Relaxed surfaces of Ca2Y2O5 (Cmce)

Miller indices refer to the conventional cell with roughly a = 11.4 Å, b = 6.4 Å, c = 6.4 Å. A slab's termination, or an adsorbate's site, needn't be the most stable one. Unless it was free, the lattice is the bulk crystal's, which may come from another functional.

A (110) slab (16 Ca, 40 O and 16 Y atoms), relaxed in r2SCAN with the first 30 atoms held:
72
Lattice="6.5528 0 0 0 12.7931 0 0 0 26.4263" pbc="T T F"
Y 4.492 1.07 11.36
Y 4.492 7.466 11.36
O 2.637 2.245 11.63
Ca 0.513 3.198 11.575
O 2.637 8.641 11.63
Ca 0.513 9.595 11.575
O 5.834 5.443 12.015
O 5.834 11.839 12.015
Ca 1.405 0 12.07
Ca 1.405 6.397 12.07
Y 3.978 4.268 12.285
Y 3.978 10.664 12.285
O 5.244 2.245 13.078
O 5.244 8.641 13.078
O 3.463 0 13.213
O 3.463 6.397 13.213
O 1.682 4.152 13.349
O 1.682 10.548 13.349
Y 2.947 2.129 14.141
Y 2.947 8.525 14.141
Ca 5.52 0 14.356
O 1.092 0.954 14.411
Ca 5.52 6.397 14.356
O 1.092 7.35 14.411
O 4.289 4.152 14.797
O 4.289 10.548 14.797
Ca 6.413 3.198 14.852
Ca 6.413 9.595 14.852
Y 2.433 5.327 15.066
Y 2.433 11.724 15.066
O 0.539 0.373 7.921
O 4.119 4.373 8.029
O 4.436 10.587 8.08
Ca 2.577 12.269 8.419
Y 5.8 8.773 8.548
Y 6.077 2.159 8.595
Ca 2.349 5.919 8.683
O 4.203 0.972 8.922
O 4.099 7.428 8.945
O 0.811 3.978 9.038
O 0.839 10.288 9.056
Y 5.838 11.887 9.201
Ca 2.959 2.966 9.304
Y 5.456 5.233 9.403
Ca 2.931 9.481 9.439
O 0.396 7.084 9.492
O 4.975 3.271 10.434
O 0.069 1.117 10.457
O 5.108 9.462 10.494
O 3.018 11.706 10.612
O 3.149 5.491 10.671
O 3.776 0.905 15.755
O 3.907 7.484 15.814
O 1.817 9.727 15.932
O 1.951 3.126 15.993
O 0.304 5.28 15.969
O 6.53 12.106 16.934
Y 1.47 1.164 17.024
Ca 3.994 9.709 16.987
Ca 3.967 3.431 17.123
Y 1.088 7.302 17.225
O 6.114 2.418 17.388
O 6.086 8.901 17.37
O 2.722 5.424 17.504
O 2.826 11.762 17.482
Ca 4.576 0.478 17.743
Y 0.849 4.237 17.831
Y 1.126 10.417 17.879
Ca 4.348 6.921 18.008
O 2.49 8.603 18.347
O 2.806 2.024 18.397
O 6.387 6.023 18.505

A (110) slab (8 Ca, 20 O and 8 Y atoms), relaxed in r2SCAN with the first 15 atoms held:
36
Lattice="6.3965 0 0 0 6.5528 0 0 0 26.2908" pbc="T T F"
Y 5.327 4.492 11.36
Ca 3.198 0.513 11.575
O 4.152 2.637 11.63
O 0.954 5.834 12.015
Ca 0 1.405 12.07
Y 2.129 3.978 12.285
O 4.152 5.244 13.078
O 0 3.463 13.213
O 2.245 1.682 13.349
Y 4.268 2.947 14.141
O 5.443 1.092 14.411
Ca 0 5.52 14.356
O 2.245 4.289 14.797
Ca 3.198 6.413 14.852
Y 1.07 2.433 15.066
O 6.051 0.48 8.001
O 2.12 4.322 8.069
Ca 0.531 2.516 8.492
Y 4.245 6.049 8.645
O 5.424 4.182 9.03
O 2.518 0.88 9.132
Y 1.035 5.748 9.204
Ca 3.379 3.011 9.36
O 3.13 4.986 10.535
O 5.253 0.078 10.556
O 0.981 2.986 10.737
O 3.07 1.804 16.04
O 5.301 3.674 15.952
Y 5.274 1.47 17.019
Ca 2.994 4.031 17.054
O 0.657 6.467 17.079
O 3.972 6.12 17.439
O 0.934 2.77 17.552
Ca 5.917 4.63 17.807
Y 2.34 1.1 17.986
O 4.049 2.519 18.451

A (001) slab (16 Ca, 40 O and 16 Y atoms), relaxed in r2SCAN:
72
Lattice="6.3637 0 0 0 11.4568 0 0 0 28.0931" pbc="T T F"
O 5.565 5.728 7.41
Ca 6.327 3.628 7.878
Ca 6.327 7.829 7.878
O 5.756 1.525 8.626
O 5.756 9.932 8.626
O 2.006 4.242 8.749
Y 3.842 5.728 8.723
O 2.006 7.215 8.749
Y 0.995 0 8.806
Y 4.384 0 9.716
O 2.391 1.339 9.828
O 2.391 10.118 9.828
O 5.26 4.261 9.86
Y 0.939 5.728 9.944
O 5.26 7.196 9.86
Ca 3.187 3.29 10.658
Ca 3.187 8.166 10.658
O 0.094 0 10.833
Ca 0.004 2.377 10.865
O 3.065 5.728 10.924
Ca 0.004 9.08 10.865
O 4.291 1.492 11.714
O 4.291 9.965 11.714
Y 2.229 0 11.871
O 0.834 4.268 11.86
O 0.834 7.189 11.86
Y 5.164 5.728 11.958
Y 5.377 0 12.954
O 1.063 1.506 13.046
Y 2.039 5.728 13.017
O 1.063 9.951 13.046
O 4.096 4.249 13.154
O 4.096 7.208 13.154
O 3.266 0 13.969
Ca 3.186 2.356 14.043
Ca 3.186 9.101 14.043
Ca 6.36 3.373 14.05
O 6.279 5.728 14.125
Ca 6.36 8.084 14.05
O 5.449 1.48 14.939
O 5.449 9.977 14.939
O 2.119 4.223 15.047
O 2.119 7.234 15.047
Y 1.143 0 15.076
Y 4.168 5.728 15.139
Y 4.381 0 16.135
O 2.347 1.46 16.233
Y 0.953 5.728 16.222
O 2.347 9.996 16.233
O 5.254 4.237 16.379
O 5.254 7.22 16.379
O 0.117 0 17.169
Ca 3.178 3.352 17.228
Ca 3.178 8.105 17.228
O 3.088 5.728 17.26
Ca 6.358 2.438 17.435
Ca 6.358 9.019 17.435
Y 2.243 0 18.149
O 4.286 1.468 18.233
O 4.286 9.989 18.233
O 0.791 4.389 18.266
O 0.791 7.067 18.266
Y 5.162 5.728 18.377
O 1.176 1.486 19.344
Y 2.187 5.728 19.288
O 1.176 9.97 19.344
Y 5.704 0 19.37
O 3.79 4.204 19.467
O 3.79 7.253 19.467
Ca 3.218 2.101 20.215
Ca 3.218 9.356 20.215
O 3.981 0 20.683

A (010) slab (16 Ca, 40 O and 16 Y atoms), relaxed in r2SCAN:
72
Lattice="6.3965 0 0 0 11.4568 0 0 0 28.0274" pbc="T T F"
O 3.614 5.728 7.445
Ca 2.764 3.617 7.841
Ca 2.764 7.84 7.841
O 2.494 1.521 8.653
Y 5.415 5.728 8.718
O 2.494 9.936 8.653
Y 4.112 0 8.801
O 0.886 4.272 8.761
O 0.886 7.185 8.761
Y 1.126 0 9.706
O 5.533 1.344 9.771
O 4.092 4.25 9.828
O 4.092 7.207 9.828
O 5.533 10.113 9.771
Y 2.061 5.728 9.939
Ca 6.35 3.284 10.624
Ca 6.35 8.173 10.624
O 3.212 0 10.817
Ca 3.183 2.378 10.883
O 6.361 5.728 10.923
Ca 3.183 9.079 10.883
O 0.998 1.484 11.716
O 0.998 9.972 11.716
Y 5.37 0 11.843
O 2.262 4.257 11.877
Y 4.296 5.728 11.948
O 2.262 7.2 11.877
Y 2.14 0 12.916
O 4.171 1.504 12.97
Y 1.063 5.728 13.015
O 4.171 9.953 12.97
O 5.421 4.251 13.132
O 5.421 7.205 13.132
O 0.008 0 13.932
Ca 0.049 2.359 13.957
Ca 0.049 9.098 13.957
Ca 3.247 3.369 14.071
O 3.207 5.728 14.095
Ca 3.247 8.088 14.071
O 2.223 1.477 14.895
O 2.223 9.98 14.895
Y 4.262 0 15.013
O 0.973 4.224 15.057
Y 5.338 5.728 15.112
O 0.973 7.233 15.057
Y 1.098 0 16.079
O 5.46 1.472 16.15
O 5.46 9.985 16.15
Y 2.172 5.728 16.185
O 4.196 4.244 16.312
O 4.196 7.213 16.312
O 3.163 0 17.105
Ca 6.381 3.351 17.145
Ca 6.381 8.106 17.145
O 0.014 5.728 17.211
Ca 3.152 2.444 17.403
Ca 3.152 9.013 17.403
Y 5.259 0 18.088
O 0.894 1.478 18.2
O 0.894 9.979 18.2
O 2.335 4.384 18.256
Y 4.325 5.728 18.322
O 2.335 7.073 18.256
Y 0.913 5.728 19.227
Y 2.217 0 19.31
O 4.084 1.456 19.267
O 4.084 10 19.267
O 5.692 4.207 19.374
O 5.692 7.25 19.374
Ca 5.962 2.112 20.186
Ca 5.962 9.345 20.186
O 0.416 0 20.582

A (201) slab (12 Ca, 30 O and 12 Y atoms), relaxed in r2SCAN with the first 18 atoms held:
54
Lattice="6.3637 0 0 -3.1819 8.5867 0 0 0 27.3954" pbc="T T F"
Y -1.062 6.351 11.917
O 2.199 0.266 12.156
O 4.165 4.481 12.244
Ca 0 3.195 12.251
O 3.182 7.148 12.631
O 5.381 1.228 13.018
Ca 3.182 2.514 13.011
O 0.983 5.442 13.105
Y 1.062 7.944 13.344
Y 1.062 0.147 14.051
O 0.983 2.649 14.29
Ca 3.182 5.577 14.384
O -0.983 6.863 14.378
O 3.182 0.943 14.765
Ca 0 4.896 15.145
O 4.165 3.61 15.151
O 2.199 7.825 15.239
Y 5.302 1.74 15.478
Y 5.073 1.598 7.899
O -0.606 3.839 7.944
O 1.245 8.121 7.97
Ca 3.251 7.188 8.157
O 3.197 2.471 8.394
O 0.697 0.836 8.677
Ca 0.252 6.276 8.826
O 2.316 5.195 8.944
Y 1.224 3.17 9.027
Y 4.332 4.037 9.656
O -1.919 6.651 9.91
Ca 3.014 0.735 10.072
O 5.129 2.028 10.182
O 0.013 4.754 10.523
Ca 6.256 0.191 10.916
O 1.018 7.423 10.898
O 2.086 3.023 11.042
Y 2.132 5.498 11.282
Y 2.132 2.593 16.114
O 2.086 5.068 16.353
O 1.018 0.668 16.497
Ca -0.108 7.9 16.479
O 0.013 3.337 16.872
O -1.235 6.064 17.214
Ca 3.014 7.356 17.323
O 4.445 1.44 17.485
Y 4.332 4.054 17.739
Y 1.224 4.921 18.368
O 2.316 2.896 18.451
Ca 0.252 1.815 18.57
O 0.697 7.255 18.718
O 3.197 5.62 19.002
Ca 3.251 0.903 19.238
O -1.937 8.557 19.425
O -0.606 4.252 19.452
Y -1.291 6.493 19.497

A (311) slab (16 Ca, 40 O and 16 Y atoms), relaxed in r2SCAN:
72
Lattice="9.0229 0 0 -2.2905 8.8661 0 0 0 26.9573" pbc="T T F"
Ca 4.634 5.058 7.577
O 3.202 7.191 7.554
O 4.492 2.532 7.813
Y 5.516 0.54 7.865
Ca 2.351 2.939 8.618
O 6.197 6.031 8.619
Y 6.9 8.12 8.711
O 7.366 0.701 8.895
O 1.194 1.155 9.022
O -0.073 7.267 9.16
Y 2.083 6.703 9.321
O 0.93 4.524 9.525
O 3.611 4.765 9.48
O 4.621 0.125 9.74
Ca -0.333 2.393 10.158
Ca 4.809 2.567 10.272
O 6.789 3.788 10.426
Y -0.71 5.595 10.485
Ca 2.462 0.172 10.733
Y 5.301 5.685 10.689
O 6.526 7.647 10.785
Ca 4.407 8.846 10.985
O 2.62 2.397 11.187
O 3.492 6.746 11.379
Y 2.267 4.531 11.533
O 0.775 6.554 11.831
O 0.051 3.878 12.074
O 4.574 4.061 12.103
O 8.162 1.264 12.303
O 5.467 1.351 12.328
Y 6.828 3.466 12.63
O 6.803 5.647 12.763
Ca 6.842 7.918 13.002
Ca 2.213 7.839 13.113
O 2.271 0.378 13.178
Y 3.823 2.254 13.442
Y 0.758 2.22 13.516
O 2.31 4.097 13.779
Ca 0.078 5.502 13.844
Ca 4.472 5.423 13.956
O 4.511 7.694 14.194
Y 6.776 1.009 14.327
O 8.137 3.124 14.629
O 5.442 3.211 14.655
O 0.007 0.414 14.854
O 4.53 0.597 14.883
O 1.516 6.786 15.127
Y 0.024 8.81 15.424
O -1.201 6.595 15.578
O 1.961 2.078 15.77
Ca 6.907 4.494 15.972
Ca 2.119 4.302 16.225
O 4.787 5.693 16.173
Y 6.013 7.656 16.268
O 6.815 0.687 16.531
Y 3.001 7.746 16.473
Ca -0.227 1.908 16.686
Ca 4.914 2.081 16.799
O -0.04 4.35 17.217
O 1.36 8.817 17.432
O -1.321 8.576 17.477
Y 0.208 6.637 17.636
O 2.363 6.074 17.797
O 3.387 3.32 17.935
O 6.238 3.774 18.063
Y 4.413 5.22 18.247
Ca 2.23 1.536 18.34
O 5.116 7.31 18.338
O 0.089 1.942 19.144
Y -0.935 3.935 19.093
O -0.912 6.15 19.403
Ca 6.679 8.283 19.38
